Relaxed structures: SrTiO3/LaGaO3 on LaGaO3(001)

Each layer is strained to the substrate's lattice, and an alloy is one ordered cell. In a superlattice, the layers' middles were held while the interfaces relaxed.

Bulk SrTiO3, strained in its (001) plane, started from a⁻a⁻c⁺ tilts (SrTiO3), relaxed in r2SCAN:
{"group": "Imma", "cell": {"a": 5.509, "b": 7.82, "c": 5.509}, "sites": [["O", "4e", 0, 0.25, 0.9779], ["O", "8g", 0.25, 0.0112, 0.25], ["Sr", "4e", 0, 0.25, 0.4994], ["Ti", "4a", 0, 0, 0]]}
